Relaxed structures: Pm-3m KMgF3(100) on P4/nmm LaCuOSe(102)

3 cells of KMgF3(100) on 1 of LaCuOSe(102), with [010] along [010]; the film is strained by +2.3% and +0.5% in the plane and −0.6% along its normal. The learned potential PET-MAD placed the film on the substrate, for up to three pairs of terminations. DFT then relaxed up to 6 Å on each side of the interface, with the rest of the substrate held and the rest of the film rigid, and the same atoms of each slab alone.

The interface (14 Cu, 45 F, 15 K, 14 La, 15 Mg, 14 O and 14 Se atoms), relaxed in r2SCAN+rVV10:
131
Lattice="4.0426 0 0 0 11.9122 0 0 0 53.76" pbc="T T F"
O 0 1.399 7.355
Se 4.042 9.895 7.713
Cu 0.002 7.51 7.873
La 4.041 3.62 8.032
La 2.017 0.488 8.104
Se 2.021 6.237 8.111
O 2.021 2.746 8.799
Cu 2.023 8.868 8.799
Cu 0.005 10.063 10.178
O 4.042 4.103 10.282
Se 0.002 0.611 10.738
La 4.042 6.408 10.905
La 2.019 3.207 11.152
Se 2.024 8.999 11.263
O 2.022 5.494 11.736
Cu 2.024 11.438 11.716
Cu 0 0.937 13.213
O 0 6.893 13.213
Se 0 3.389 13.699
La 0 9.172 13.859
La 2.021 5.986 14.052
Se 2.021 11.77 14.211
Cu 2.021 2.309 14.697
O 2.021 8.265 14.697
Cu 0 3.681 16.182
O 0 9.637 16.182
Se 0 6.133 16.668
La 0 0.004 16.828
La 2.021 8.729 17.02
Se 2.021 2.601 17.18
Cu 2.021 5.053 17.666
O 2.021 11.009 17.666
O 0 0.469 19.151
Cu 0 6.425 19.151
Se 0 8.876 19.637
La 0 2.748 19.796
La 2.021 11.473 19.989
Se 2.021 5.345 20.148
O 2.021 1.84 20.635
Cu 2.021 7.797 20.635
O 4.041 3.239 22.107
Cu 4.04 9.152 22.145
Se 4.041 11.628 22.561
La 4.038 5.53 22.723
La 2.019 2.313 22.943
Se 2.018 8.069 23.156
Cu 2.02 10.513 23.501
O 2.017 4.619 23.561
Cu 4.033 11.81 25.028
O 4.036 5.993 25.122
Se 4.037 2.447 25.675
La 2.014 5.046 25.843
La 4.032 8.203 25.947
Se 2.011 10.729 26.002
Cu 2.016 1.226 26.06
O 2.011 7.28 26.647
F 2.001 4.949 28.398
F 4.026 7.081 28.561
F 2.001 1.081 28.669
Mg 2.005 7.095 28.654
Mg 2.002 11.005 28.738
Mg 1.997 2.989 28.832
F 4.023 10.982 28.79
F 4.019 3.094 28.878
F 2.001 9.037 28.867
F 2.002 6.898 30.62
K 4.021 1.037 30.674
F 1.998 3.107 30.735
K 4.022 5.048 30.68
K 4.023 9.048 30.659
F 2 11.068 30.713
Mg 1.999 7.023 32.635
F 4.021 7.031 32.623
F 1.999 9.003 32.617
F 1.998 1.081 32.676
Mg 1.998 3.061 32.684
F 4.019 3.067 32.671
F 1.998 5.048 32.678
Mg 1.999 11.004 32.663
F 4.02 10.992 32.677
K 4.019 1.074 34.629
F 1.998 3.06 34.629
K 4.019 5.045 34.629
F 1.998 7.031 34.629
K 4.019 9.016 34.629
F 1.998 11.001 34.629
F 1.998 1.074 36.593
Mg 1.998 3.06 36.593
F 4.019 3.06 36.593
F 1.998 5.045 36.593
Mg 1.998 7.031 36.593
F 4.019 7.031 36.593
F 1.998 9.016 36.593
Mg 1.998 11.001 36.593
F 4.019 11.001 36.593
K 4.019 1.074 38.557
F 1.998 3.06 38.557
K 4.019 5.045 38.557
F 1.998 7.031 38.557
K 4.019 9.016 38.557
F 1.998 11.001 38.557
F 1.998 1.074 40.52
Mg 1.998 3.06 40.52
F 4.019 3.06 40.52
F 1.998 5.045 40.52
Mg 1.998 7.031 40.52
F 4.019 7.031 40.52
F 1.998 9.016 40.52
Mg 1.998 11.001 40.52
F 4.019 11.001 40.52
K 4.017 1.071 42.476
F 1.997 3.06 42.492
K 4.017 5.042 42.476
F 1.997 7.031 42.492
K 4.017 9.012 42.476
F 1.997 11.001 42.492
F 1.998 1.075 44.452
Mg 1.995 3.06 44.471
F 4.018 3.06 44.454
F 1.998 5.045 44.452
Mg 1.995 7.031 44.471
F 4.018 7.031 44.454
F 1.998 9.016 44.452
Mg 1.995 11.001 44.471
F 4.018 11.001 44.454
K 4.019 1.073 46.341
K 4.019 5.044 46.341
K 4.019 9.015 46.341
F 1.994 3.061 46.434
F 1.994 7.031 46.434
F 1.994 11.002 46.434

The strained slab of Pm-3m KMgF3(100) alone (45 F, 15 K and 15 Mg atoms), relaxed in r2SCAN+rVV10:
75
Lattice="4.0426 0 0 0 11.9122 0 0 0 32" pbc="T T F"
F 1.988 1.082 7.103
F 4.011 3.066 7.139
F 1.99 5.055 7.105
F 4.011 7.042 7.146
F 1.988 9.027 7.102
F 4.012 11.008 7.142
Mg 1.99 3.069 7.232
Mg 1.99 7.041 7.235
Mg 1.991 11.011 7.231
K 4.014 1.08 9.101
K 4.015 5.053 9.104
K 4.015 9.028 9.098
F 1.99 3.066 9.16
F 1.99 7.044 9.163
F 1.99 11.009 9.16
F 1.991 1.083 11.12
Mg 1.992 3.069 11.127
F 4.013 3.069 11.118
F 1.991 5.054 11.119
Mg 1.992 7.041 11.13
F 4.013 7.04 11.123
F 1.99 9.026 11.122
Mg 1.992 11.011 11.129
F 4.013 11.01 11.118
K 4.014 1.083 13.093
F 1.993 3.068 13.093
K 4.014 5.054 13.093
F 1.993 7.039 13.093
K 4.014 9.024 13.093
F 1.993 11.01 13.093
F 1.993 1.083 15.057
Mg 1.993 3.068 15.057
F 4.014 3.068 15.057
F 1.993 5.054 15.057
Mg 1.993 7.039 15.057
F 4.014 7.039 15.057
F 1.993 9.024 15.057
Mg 1.993 11.01 15.057
F 4.014 11.01 15.057
K 4.014 1.083 17.021
F 1.993 3.068 17.021
K 4.014 5.054 17.021
F 1.993 7.039 17.021
K 4.014 9.024 17.021
F 1.993 11.01 17.021
F 1.993 1.083 18.985
Mg 1.993 3.068 18.985
F 4.014 3.068 18.985
F 1.993 5.054 18.985
Mg 1.993 7.039 18.985
F 4.014 7.039 18.985
F 1.993 9.024 18.985
Mg 1.993 11.01 18.985
F 4.014 11.01 18.985
K 4.011 1.079 20.941
K 4.011 5.05 20.941
K 4.011 9.021 20.941
F 1.991 3.068 20.956
F 1.991 7.039 20.956
F 1.991 11.01 20.956
F 1.992 1.083 22.916
Mg 1.99 3.068 22.935
F 4.013 3.068 22.918
F 1.992 5.054 22.916
Mg 1.99 7.039 22.935
F 4.013 7.039 22.918
F 1.992 9.025 22.916
Mg 1.99 11.01 22.935
F 4.013 11.01 22.918
K 4.013 1.082 24.806
K 4.013 5.053 24.806
K 4.013 9.023 24.806
F 1.989 3.069 24.898
F 1.989 7.04 24.898
F 1.989 11.011 24.898

The interface (14 Cu, 45 F, 15 K, 14 La, 15 Mg, 14 O and 14 Se atoms), relaxed in r2SCAN+rVV10:
131
Lattice="4.0426 0 0 0 11.9122 0 0 0 53.76" pbc="T T F"
O 0 1.399 7.304
Se 4.042 9.895 7.662
Cu 0.002 7.51 7.822
La 4.041 3.62 7.98
La 2.017 0.488 8.053
Se 2.021 6.237 8.059
O 2.021 2.746 8.747
Cu 2.023 8.868 8.747
Cu 0.005 10.063 10.127
O 4.042 4.103 10.231
Se 0.002 0.611 10.686
La 4.042 6.408 10.854
La 2.019 3.207 11.101
Se 2.024 8.999 11.212
O 2.022 5.494 11.684
Cu 2.024 11.438 11.665
Cu 0 0.937 13.162
O 0 6.893 13.162
Se 0 3.389 13.648
La 0 9.172 13.807
La 2.021 5.986 14
Se 2.021 11.77 14.159
Cu 2.021 2.309 14.646
O 2.021 8.265 14.646
Cu 0 3.681 16.13
O 0 9.637 16.13
Se 0 6.133 16.617
La 0 0.004 16.776
La 2.021 8.729 16.969
Se 2.021 2.601 17.128
Cu 2.021 5.053 17.615
O 2.021 11.009 17.615
O 0 0.469 19.099
Cu 0 6.425 19.099
Se 0 8.876 19.586
La 0 2.748 19.745
La 2.021 11.473 19.938
Se 2.021 5.345 20.097
O 2.021 1.84 20.584
Cu 2.021 7.797 20.584
O 4.042 3.228 22.073
Cu 0.009 9.138 22.084
Se 0.003 11.613 22.478
La 0.003 5.502 22.727
La 2.02 2.301 22.89
Se 2.03 8.035 23.086
Cu 2.024 10.478 23.456
O 2.022 4.587 23.585
Cu 4.006 11.725 24.919
O 0.029 5.923 25.119
Se 3.982 2.399 25.65
Cu 1.947 1.141 25.888
La 2.002 5.019 25.874
La 0.111 8.184 25.858
Se 2.004 10.684 25.919
O 2.112 7.256 26.537
F 0.972 4.747 28.547
F 0.557 8.68 28.647
F 0.885 0.758 28.813
K 2.913 2.564 28.802
K 2.909 10.805 28.856
K 2.8 6.762 28.963
Mg 0.86 4.71 30.607
F 2.883 4.702 30.621
Mg 0.763 8.713 30.649
Mg 0.856 0.756 30.729
F 0.856 2.754 30.692
F 0.808 6.703 30.676
F 2.78 8.71 30.707
F 0.822 10.675 30.736
F 2.876 0.764 30.789
F 0.843 4.734 32.623
F 0.788 8.673 32.644
F 0.84 0.765 32.677
K 2.861 2.754 32.662
K 2.84 6.704 32.664
K 2.84 10.669 32.676
Mg 0.824 0.751 34.621
F 2.846 0.751 34.621
F 0.824 2.736 34.621
Mg 0.824 4.722 34.621
F 2.846 4.722 34.621
F 0.824 6.707 34.621
Mg 0.824 8.693 34.621
F 2.846 8.693 34.621
F 0.824 10.678 34.621
F 0.824 0.751 36.584
K 2.846 2.736 36.584
F 0.824 4.722 36.584
K 2.846 6.707 36.584
F 0.824 8.693 36.584
K 2.846 10.678 36.584
Mg 0.824 0.751 38.548
F 2.846 0.751 38.548
F 0.824 2.736 38.548
Mg 0.824 4.722 38.548
F 2.846 4.722 38.548
F 0.824 6.707 38.548
Mg 0.824 8.693 38.548
F 2.846 8.693 38.548
F 0.824 10.678 38.548
F 0.824 0.751 40.512
K 2.846 2.736 40.512
F 0.824 4.722 40.512
K 2.846 6.707 40.512
F 0.824 8.693 40.512
K 2.846 10.678 40.512
Mg 0.825 0.752 42.477
F 2.844 0.75 42.486
F 0.82 2.737 42.486
Mg 0.825 4.723 42.477
F 2.844 4.721 42.486
F 0.82 6.708 42.486
Mg 0.825 8.694 42.477
F 2.844 8.692 42.486
F 0.82 10.678 42.486
F 0.824 0.751 44.445
F 0.824 4.722 44.445
F 0.824 8.692 44.445
K 2.842 2.735 44.503
K 2.842 6.706 44.503
K 2.842 10.677 44.503
Mg 0.821 0.751 46.372
Mg 0.821 4.722 46.372
Mg 0.821 8.693 46.372
F 2.843 0.753 46.455
F 0.815 2.735 46.502
F 2.843 4.723 46.455
F 0.815 6.706 46.502
F 2.843 8.694 46.455
F 0.815 10.677 46.502

The strained slab of Pm-3m KMgF3(100) alone (45 F, 15 K and 15 Mg atoms), relaxed in r2SCAN+rVV10:
75
Lattice="4.0426 0 0 0 11.9122 0 0 0 32" pbc="T T F"
F 0.821 0.736 7.104
F 0.821 4.707 7.104
F 0.821 8.677 7.104
K 2.843 2.72 7.196
K 2.843 6.691 7.196
K 2.843 10.661 7.196
Mg 0.821 0.736 9.061
F 2.842 0.735 9.086
F 0.821 2.721 9.088
Mg 0.821 4.706 9.061
F 2.842 4.706 9.086
F 0.821 6.692 9.088
Mg 0.821 8.677 9.061
F 2.842 8.677 9.086
F 0.821 10.662 9.088
F 0.821 0.736 11.045
F 0.821 4.706 11.045
F 0.821 8.677 11.045
K 2.843 2.72 11.059
K 2.843 6.691 11.059
K 2.843 10.662 11.059
Mg 0.822 0.736 13.016
F 2.844 0.736 13.016
F 0.822 2.721 13.016
Mg 0.822 4.706 13.016
F 2.844 4.706 13.016
F 0.822 6.692 13.016
Mg 0.822 8.677 13.016
F 2.844 8.677 13.016
F 0.822 10.662 13.016
F 0.822 0.736 14.98
K 2.844 2.721 14.98
F 0.822 4.706 14.98
K 2.844 6.692 14.98
F 0.822 8.677 14.98
K 2.844 10.662 14.98
Mg 0.822 0.736 16.944
F 2.844 0.736 16.944
F 0.822 2.721 16.944
Mg 0.822 4.706 16.944
F 2.844 4.706 16.944
F 0.822 6.692 16.944
Mg 0.822 8.677 16.944
F 2.844 8.677 16.944
F 0.822 10.662 16.944
F 0.822 0.736 18.908
K 2.844 2.721 18.908
F 0.822 4.706 18.908
K 2.844 6.692 18.908
F 0.822 8.677 18.908
K 2.844 10.662 18.908
Mg 0.823 0.737 20.873
F 2.842 0.735 20.882
F 0.818 2.721 20.882
Mg 0.823 4.708 20.873
F 2.842 4.706 20.882
F 0.818 6.692 20.882
Mg 0.823 8.678 20.873
F 2.842 8.676 20.882
F 0.818 10.663 20.882
F 0.822 0.735 22.841
F 0.822 4.706 22.841
F 0.822 8.677 22.841
K 2.84 2.72 22.899
K 2.84 6.69 22.899
K 2.84 10.661 22.899
Mg 0.819 0.736 24.768
Mg 0.819 4.706 24.768
Mg 0.819 8.677 24.768
F 2.841 0.737 24.85
F 0.813 2.72 24.898
F 2.841 4.708 24.85
F 0.813 6.69 24.898
F 2.841 8.679 24.85
F 0.813 10.661 24.898
